Relaxed structures from a DFT study of SiBrN(CH3)2 adsorbed on Si-terminated NbSi2(10-12)

They can include metastable forms and reference structures, such as a clean host or a free molecule. Learned potentials proposed many of the starting structures, and made any amorphous part.

A slab (BrC2H6NNb27Si61), relaxed in rev-vdW-DF2 with the first 45 atoms held:
98
Lattice="14.3393 0 0 -4.658 10.7008 0 0 0 25" pbc="T T F"
Si 10.837 1.617 6
Si 6.56 2.243 6.037
Si -0.275 5.184 6
Si 9.787 5.81 6.037
Si 2.952 8.751 6
Si -1.325 9.377 6.037
Si 13.782 0.504 6.487
Si 2.67 4.071 6.487
Si 5.897 7.638 6.487
Nb 8.364 0.541 6.881
Si 4.105 1.081 6.863
Nb 11.592 4.108 6.881
Si 7.332 4.648 6.863
Nb 0.479 7.674 6.881
Si 10.559 8.215 6.863
Nb 0.284 2.986 7.313
Nb 3.511 6.553 7.313
Nb 6.738 10.12 7.313
Nb 1.702 0.082 7.744
Nb 4.929 3.648 7.744
Nb 8.156 7.215 7.744
Si 9.119 3.031 7.763
Si -1.993 6.598 7.763
Si 1.234 10.165 7.763
Si 12.238 1.901 8.138
Si 1.126 5.468 8.138
Si 4.353 9.035 8.138
Si 6.803 2.023 8.588
Si 2.526 2.649 8.626
Si 10.03 5.59 8.588
Si 5.753 6.216 8.626
Si -1.082 9.157 8.588
Si 8.981 9.783 8.626
Si 9.748 0.911 9.076
Si -1.364 4.478 9.076
Si 1.863 8.045 9.076
Nb 4.331 0.947 9.47
Si 0.071 1.487 9.451
Nb 7.558 4.514 9.47
Si 3.298 5.054 9.451
Nb 10.785 8.081 9.47
Si 6.525 8.621 9.451
Nb 10.589 3.393 9.901
Nb -0.523 6.96 9.901
Nb 2.704 10.526 9.901
Nb 12.01 0.495 10.303
Si 5.079 3.423 10.319
Nb 0.893 4.058 10.307
Si 8.317 7.01 10.34
Nb 4.113 7.625 10.294
Si -2.793 10.559 10.325
Si 8.227 2.295 10.704
Si 11.467 5.85 10.693
Si 0.34 9.435 10.71
Si 12.831 3.063 11.178
Si 1.721 6.63 11.181
Si 9.185 9.553 11.197
Si 4.95 10.191 11.162
Si 2.722 2.427 11.27
Si 5.924 6.006 11.283
Si 5.705 1.317 11.708
Si 8.959 4.87 11.689
Si -2.144 8.434 11.697
Nb 0.289 1.376 12.041
Nb 3.533 4.941 12.038
Nb 6.762 8.528 12.091
Si 10.45 1.902 12.221
Si -0.645 5.46 12.215
Si 2.569 9.048 12.209
Nb 3.363 0.195 12.416
Nb 6.585 3.753 12.395
Nb 9.835 7.343 12.423
Si 12.237 0.292 12.914
Nb 7.964 0.886 12.859
Si 1.146 3.791 12.948
Nb 11.189 4.458 12.862
Si 4.324 7.39 12.907
Nb 0.086 8.02 12.871
Si -3.657 9.784 13.137
Si 4.223 2.629 13.214
Si 7.467 6.151 13.268
Si 12.817 2.633 13.59
Si 8.905 3.292 13.598
Si 1.701 6.164 13.58
Si -2.165 6.851 13.604
Si 4.978 9.799 13.577
Si 1.034 10.43 13.61
Si 8.22 8.319 14.254
N 7.59 6.722 15.131
H 5.567 7.363 15.294
H 9.549 5.972 15.475
C 6.307 6.793 15.87
H 5.923 5.775 16.04
C 8.581 6.027 15.989
Br 8.403 9.678 16.113
H 8.232 5.006 16.211
H 6.472 7.294 16.836
H 8.694 6.591 16.927

A slab (BrC2H6NNb27Si61), relaxed in rev-vdW-DF2 with the first 45 atoms held:
98
Lattice="14.3393 0 0 -4.658 10.7008 0 0 0 25" pbc="T T F"
Si 10.837 1.617 6
Si 6.56 2.243 6.037
Si -0.275 5.184 6
Si 9.787 5.81 6.037
Si 2.952 8.751 6
Si -1.325 9.377 6.037
Si 13.782 0.504 6.487
Si 2.67 4.071 6.487
Si 5.897 7.638 6.487
Nb 8.364 0.541 6.881
Si 4.105 1.081 6.863
Nb 11.592 4.108 6.881
Si 7.332 4.648 6.863
Nb 0.479 7.674 6.881
Si 10.559 8.215 6.863
Nb 0.284 2.986 7.313
Nb 3.511 6.553 7.313
Nb 6.738 10.12 7.313
Nb 1.702 0.082 7.744
Nb 4.929 3.648 7.744
Nb 8.156 7.215 7.744
Si 9.119 3.031 7.763
Si -1.993 6.598 7.763
Si 1.234 10.165 7.763
Si 12.238 1.901 8.138
Si 1.126 5.468 8.138
Si 4.353 9.035 8.138
Si 6.803 2.023 8.588
Si 2.526 2.649 8.626
Si 10.03 5.59 8.588
Si 5.753 6.216 8.626
Si -1.082 9.157 8.588
Si 8.981 9.783 8.626
Si 9.748 0.911 9.076
Si -1.364 4.478 9.076
Si 1.863 8.045 9.076
Nb 4.331 0.947 9.47
Si 0.071 1.487 9.451
Nb 7.558 4.514 9.47
Si 3.298 5.054 9.451
Nb 10.785 8.081 9.47
Si 6.525 8.621 9.451
Nb 10.589 3.393 9.901
Nb -0.523 6.96 9.901
Nb 2.704 10.526 9.901
Nb 12.004 0.495 10.309
Si 5.092 3.44 10.317
Nb 0.903 4.054 10.314
Si 8.312 6.995 10.323
Nb 4.122 7.619 10.296
Si -2.819 10.56 10.312
Si 8.223 2.297 10.705
Si 11.449 5.869 10.71
Si 0.349 9.434 10.705
Si 12.832 3.072 11.181
Si 1.718 6.629 11.177
Si 9.174 9.562 11.244
Si 4.952 10.199 11.18
Si 2.749 2.424 11.297
Si 5.956 6.002 11.254
Si 8.941 4.903 11.713
Si -2.183 8.447 11.7
Si 5.667 1.345 11.794
Nb 0.302 1.389 12.034
Nb 3.531 4.971 12.028
Nb 6.763 8.518 12.041
Si 10.472 1.896 12.218
Si -0.654 5.46 12.217
Si 2.6 9.022 12.198
Nb 3.339 0.152 12.402
Nb 6.603 3.775 12.398
Nb 9.814 7.341 12.41
Nb 7.971 0.891 12.849
Si 12.271 0.231 12.949
Nb 11.199 4.461 12.87
Si 4.382 7.366 12.932
Nb 0.082 8.02 12.853
Si 1.155 3.804 12.956
Si 7.419 6.203 13.216
Si -3.708 9.768 13.211
Si 4.231 2.799 13.299
Si 12.807 2.599 13.578
Si 8.936 3.282 13.588
Si 1.702 6.188 13.584
Si -2.18 6.862 13.61
Si 4.927 9.746 13.581
Si 1.02 10.391 13.67
Si 3.557 1.073 14.769
N 5.136 0.388 15.505
H 6.287 2.171 15.536
H -0.472 9.217 15.877
C 6.063 1.319 16.19
H 7.002 0.793 16.427
C 0.219 9.911 16.38
Br 2.284 1.679 16.544
H 1.167 9.391 16.582
H 5.602 1.683 17.122
H -0.231 10.245 17.327

A slab (BrC2H6NNb27Si61), relaxed in rev-vdW-DF2 with the first 45 atoms held:
98
Lattice="14.3393 0 0 -4.658 10.7008 0 0 0 25" pbc="T T F"
Si 10.837 1.617 6
Si 6.56 2.243 6.037
Si -0.275 5.184 6
Si 9.787 5.81 6.037
Si 2.952 8.751 6
Si -1.325 9.377 6.037
Si 13.782 0.504 6.487
Si 2.67 4.071 6.487
Si 5.897 7.638 6.487
Nb 8.364 0.541 6.881
Si 4.105 1.081 6.863
Nb 11.592 4.108 6.881
Si 7.332 4.648 6.863
Nb 0.479 7.674 6.881
Si 10.559 8.215 6.863
Nb 0.284 2.986 7.313
Nb 3.511 6.553 7.313
Nb 6.738 10.12 7.313
Nb 1.702 0.082 7.744
Nb 4.929 3.648 7.744
Nb 8.156 7.215 7.744
Si 9.119 3.031 7.763
Si -1.993 6.598 7.763
Si 1.234 10.165 7.763
Si 12.238 1.901 8.138
Si 1.126 5.468 8.138
Si 4.353 9.035 8.138
Si 6.803 2.023 8.588
Si 2.526 2.649 8.626
Si 10.03 5.59 8.588
Si 5.753 6.216 8.626
Si -1.082 9.157 8.588
Si 8.981 9.783 8.626
Si 9.748 0.911 9.076
Si -1.364 4.478 9.076
Si 1.863 8.045 9.076
Nb 4.331 0.947 9.47
Si 0.071 1.487 9.451
Nb 7.558 4.514 9.47
Si 3.298 5.054 9.451
Nb 10.785 8.081 9.47
Si 6.525 8.621 9.451
Nb 10.589 3.393 9.901
Nb -0.523 6.96 9.901
Nb 2.704 10.526 9.901
Nb 12.013 0.488 10.304
Si 5.08 3.425 10.331
Nb 0.891 4.063 10.309
Si 8.318 6.989 10.322
Nb 4.118 7.625 10.306
Si -2.8 10.562 10.329
Si 8.217 2.297 10.724
Si 11.449 5.869 10.706
Si 0.333 9.437 10.717
Si 2.723 2.434 11.246
Si 12.835 3.067 11.184
Si 5.948 5.997 11.233
Si 1.718 6.633 11.182
Si 4.968 10.176 11.154
Si 9.191 9.564 11.253
Si 5.717 1.327 11.652
Si 8.926 4.897 11.712
Si -2.18 8.468 11.721
Nb 0.306 1.384 12.041
Nb 3.53 4.95 12.03
Nb 6.774 8.513 12.034
Si 10.465 1.889 12.214
Si -0.649 5.47 12.223
Si 2.596 8.996 12.22
Nb 3.361 0.222 12.433
Nb 9.808 7.335 12.416
Nb 6.559 3.764 12.477
Nb 7.963 0.86 12.85
Si 12.266 0.246 12.94
Si 1.146 3.79 12.945
Nb 11.199 4.466 12.852
Si 4.413 7.327 12.947
Nb 0.083 8.011 12.873
Si 4.225 2.657 13.213
Si 7.406 6.225 13.189
Si -3.696 9.778 13.218
Si 4.964 9.742 13.547
Si 1.029 10.4 13.537
Si 12.817 2.621 13.588
Si 1.692 6.157 13.578
Si -2.192 6.855 13.608
Si 8.962 3.287 13.677
Si 6.867 2.334 14.708
N 8.406 3.143 15.537
H 7.511 5.055 15.745
H 9.449 1.308 15.771
C 9.282 2.24 16.327
C 8.203 4.401 16.292
H 9.168 4.918 16.417
H 10.249 2.736 16.51
Br 5.596 1.992 16.601
H 8.797 2.011 17.288
H 7.776 4.165 17.279

A slab (BrC2H6NNb27Si61), relaxed in rev-vdW-DF2 with the first 45 atoms held:
98
Lattice="14.3393 0 0 -4.658 10.7008 0 0 0 25" pbc="T T F"
Si 10.837 1.617 6
Si 6.56 2.243 6.037
Si -0.275 5.184 6
Si 9.787 5.81 6.037
Si 2.952 8.751 6
Si -1.325 9.377 6.037
Si 13.782 0.504 6.487
Si 2.67 4.071 6.487
Si 5.897 7.638 6.487
Nb 8.364 0.541 6.881
Si 4.105 1.081 6.863
Nb 11.592 4.108 6.881
Si 7.332 4.648 6.863
Nb 0.479 7.674 6.881
Si 10.559 8.215 6.863
Nb 0.284 2.986 7.313
Nb 3.511 6.553 7.313
Nb 6.738 10.12 7.313
Nb 1.702 0.082 7.744
Nb 4.929 3.648 7.744
Nb 8.156 7.215 7.744
Si 9.119 3.031 7.763
Si -1.993 6.598 7.763
Si 1.234 10.165 7.763
Si 12.238 1.901 8.138
Si 1.126 5.468 8.138
Si 4.353 9.035 8.138
Si 6.803 2.023 8.588
Si 2.526 2.649 8.626
Si 10.03 5.59 8.588
Si 5.753 6.216 8.626
Si -1.082 9.157 8.588
Si 8.981 9.783 8.626
Si 9.748 0.911 9.076
Si -1.364 4.478 9.076
Si 1.863 8.045 9.076
Nb 4.331 0.947 9.47
Si 0.071 1.487 9.451
Nb 7.558 4.514 9.47
Si 3.298 5.054 9.451
Nb 10.785 8.081 9.47
Si 6.525 8.621 9.451
Nb 10.589 3.393 9.901
Nb -0.523 6.96 9.901
Nb 2.704 10.526 9.901
Nb 12.015 0.489 10.307
Si 5.084 3.421 10.317
Nb 0.896 4.048 10.295
Si 8.326 6.993 10.337
Nb 4.114 7.628 10.307
Si -2.795 10.57 10.311
Si 8.219 2.304 10.705
Si 11.43 5.867 10.715
Si 0.336 9.435 10.703
Si 2.726 2.431 11.246
Si 12.831 3.062 11.173
Si 5.932 5.978 11.202
Si 1.729 6.627 11.169
Si 4.947 10.205 11.177
Si 9.178 9.546 11.323
Si 5.72 1.328 11.704
Si 8.925 4.9 11.724
Si -2.213 8.454 11.74
Nb 0.307 1.399 12.025
Nb 3.534 4.943 12.04
Nb 6.744 8.512 12.024
Si 10.446 1.888 12.197
Si -0.608 5.444 12.194
Si 2.58 9.027 12.206
Nb 3.382 0.205 12.377
Nb 6.584 3.763 12.398
Nb 9.743 7.32 12.529
Nb 11.196 4.438 12.847
Nb 0.088 8.02 12.844
Si 12.224 0.238 12.933
Nb 7.966 0.882 12.858
Si 1.167 3.782 12.938
Si 4.389 7.353 12.945
Si 4.203 2.635 13.198
Si 7.304 6.197 13.172
Si -3.58 9.925 13.251
Si 12.821 2.607 13.576
Si 8.934 3.27 13.594
Si 1.707 6.176 13.562
Si -2.176 6.806 13.594
Si 4.891 9.709 13.576
Si 1.035 10.416 13.589
Si -3.286 8.373 14.959
H 8.393 9.41 15.145
N 9.467 7.574 15.167
H 7.416 7.973 15.544
H 10.292 5.666 15.632
C 8.399 8.453 15.685
H 8.524 5.786 15.815
C 9.475 6.324 15.959
H 8.553 8.647 16.761
H 9.598 6.551 17.032
Br -2.508 9.012 16.996

A slab (BrC2H6NNb27Si61), relaxed in rev-vdW-DF2 with the first 45 atoms held:
98
Lattice="14.3393 0 0 -4.658 10.7008 0 0 0 25" pbc="T T F"
Si 10.837 1.617 6
Si 6.56 2.243 6.037
Si -0.275 5.184 6
Si 9.787 5.81 6.037
Si 2.952 8.751 6
Si -1.325 9.377 6.037
Si 13.782 0.504 6.487
Si 2.67 4.071 6.487
Si 5.897 7.638 6.487
Nb 8.364 0.541 6.881
Si 4.105 1.081 6.863
Nb 11.592 4.108 6.881
Si 7.332 4.648 6.863
Nb 0.479 7.674 6.881
Si 10.559 8.215 6.863
Nb 0.284 2.986 7.313
Nb 3.511 6.553 7.313
Nb 6.738 10.12 7.313
Nb 1.702 0.082 7.744
Nb 4.929 3.648 7.744
Nb 8.156 7.215 7.744
Si 9.119 3.031 7.763
Si -1.993 6.598 7.763
Si 1.234 10.165 7.763
Si 12.238 1.901 8.138
Si 1.126 5.468 8.138
Si 4.353 9.035 8.138
Si 6.803 2.023 8.588
Si 2.526 2.649 8.626
Si 10.03 5.59 8.588
Si 5.753 6.216 8.626
Si -1.082 9.157 8.588
Si 8.981 9.783 8.626
Si 9.748 0.911 9.076
Si -1.364 4.478 9.076
Si 1.863 8.045 9.076
Nb 4.331 0.947 9.47
Si 0.071 1.487 9.451
Nb 7.558 4.514 9.47
Si 3.298 5.054 9.451
Nb 10.785 8.081 9.47
Si 6.525 8.621 9.451
Nb 10.589 3.393 9.901
Nb -0.523 6.96 9.901
Nb 2.704 10.526 9.901
Nb 12.007 0.494 10.303
Si 5.088 3.431 10.318
Nb 0.892 4.064 10.312
Si 8.312 6.993 10.319
Nb 4.119 7.625 10.317
Si -2.811 10.557 10.32
Si 8.223 2.315 10.7
Si 11.439 5.875 10.704
Si 0.329 9.42 10.765
Si 2.729 2.429 11.219
Si 12.839 3.062 11.177
Si 5.958 6 11.25
Si 1.717 6.649 11.191
Si 9.181 9.567 11.243
Si 4.957 10.194 11.163
Si 5.704 1.338 11.705
Si 8.927 4.9 11.71
Si -2.167 8.477 11.695
Nb 0.307 1.375 12.031
Nb 3.541 4.957 12.036
Nb 6.768 8.516 12.035
Si 10.476 1.894 12.205
Si -0.616 5.427 12.19
Si 2.583 9.017 12.211
Nb 6.583 3.774 12.412
Nb 9.81 7.347 12.41
Nb 3.336 0.218 12.462
Nb 8.003 0.914 12.834
Nb 11.187 4.429 12.848
Si 12.277 0.215 12.941
Si 1.2 3.729 12.954
Si 4.404 7.374 12.96
Nb 0.064 8.005 12.998
Si 4.168 2.676 13.19
Si 7.409 6.207 13.219
Si -3.69 9.771 13.232
Si -2.227 6.767 13.466
Si 12.784 2.574 13.573
Si 8.924 3.296 13.594
Si 1.702 6.109 13.561
Si 4.966 9.769 13.559
Si 1.175 10.503 13.585
Si -0.781 10.237 14.872
N -0.287 8.574 15.415
H 1.814 8.923 15.643
H -2.33 8.055 15.79
C -1.334 7.901 16.229
C 0.977 8.478 16.195
H -1.13 6.82 16.281
H 1.199 7.414 16.372
Br 3.537 0.713 16.798
H 0.871 8.993 17.165
H -1.337 8.316 17.252
